Relaxed crystal structures

Rb2GeS3 (C2/m), relaxed in HSE06:
{"group": "C2/m", "cell": {"a": 13.713, "b": 6.981, "c": 9.834, "beta": 125.76}, "sites": [["Rb", "4i", 0.0828, 0, 0.3667], ["Rb", "4i", 0.3121, 0, 0.1868], ["Ge", "4i", 0.3811, 0, 0.8184], ["S", "4g", 0, 0.2602, 0], ["S", "4i", 0.2077, 0, 0.7773], ["S", "4i", 0.3849, 0, 0.6018]]}

Rb2GeSe3 (C2/m), relaxed in HSE06:
{"group": "C2/m", "cell": {"a": 14.254, "b": 7.224, "c": 10.262, "beta": 125.2}, "sites": [["Rb", "4i", 0.0877, 0, 0.374], ["Rb", "4i", 0.3139, 0, 0.182], ["Ge", "4i", 0.381, 0, 0.8182], ["Se", "4g", 0, 0.253, 0], ["Se", "4i", 0.2038, 0, 0.7771], ["Se", "4i", 0.3863, 0, 0.598]]}
